BaCrO4 (I41/a)

The starting structure is a guess, made by putting other elements into a known structure and scaling its cell.

Method
VASP relaxed the cell in r2SCAN, with PBE PAW potentials (O, Cr, Ba_sv_GW), a 520 eV cutoff, Gaussian smearing of 0.02 eV. That geometry also served for the hybrid HSE06 (VASP). A copy was also relaxed with PBEsol (VASP).

Computing times, on virtual CPUs of a shared AMD EPYC server
Method | k-points | One run
r2SCAN (VASP) | 5×5×5 | not given
r2SCAN (GPAW) | 5×5×5 | 18 min on 8 CPUs
PBEsol (VASP) | 5×5×5 | not given
TM (VASP) | 5×5×5 | not given
LAK (VASP) | 5×5×5 | not given
DD-RSH-CAM (VASP) | 3×3×3 | not given
HSE06 (VASP) | 3×3×3 | not given
One run is the wall time to compute the 12-atom cell from scratch, at fixed geometry with those k-points, plus any analysis of its bands, orbitals and charges, which differs between methods. One run of DD-RSH-CAM (VASP) leaves out the run for its permittivity.

The properties listed below are for a state with no moment on Cr.

Structure
The crystal is tetragonal (I41/a). Its primitive cell in extended XYZ format, in Å:
12
Lattice="5.3403 0 0 0 0 -5.3403 2.6702 6.6162 2.6702" pbc="T T T"
O 3.974 2.373 0.413
O 1.366 0.935 -3.083
O 4.927 5.681 1.304
O 3.083 4.243 -1.304
O 1.366 2.373 -0.413
O 3.974 0.935 -2.257
O 5.753 5.681 -1.304
O 2.257 4.243 1.304
Cr 2.67 3.308 0
Cr 2.67 0 -2.67
Ba 5.34 3.308 -2.67
Ba 0 0 0

Properties
Property | r2SCAN | HSE06 | PBEsol
Band gap (eV) | 2.71 | 3.90 | 2.53
Formation energy (eV/atom) | −2.501 | n/a | −2.474
Volume per atom (Å³) | 15.72 | n/a | 15.28
Harmonic-mean electron mass (m_e) | 3.623 | n/a | 3.475
Harmonic-mean hole mass (m_e) | 2.41 | n/a | 2.31

In r2SCAN the gap is indirect; the valence edge is mainly O p; the conduction edge is mainly Cr d. The hybrid DD-RSH-CAM in the program VASP disagrees on the band gap, giving 5.57 eV.

Stability
At 0 K, the machine-learned potential PET-MAD-S 1.6 finds a vibration that is very soft or unstable.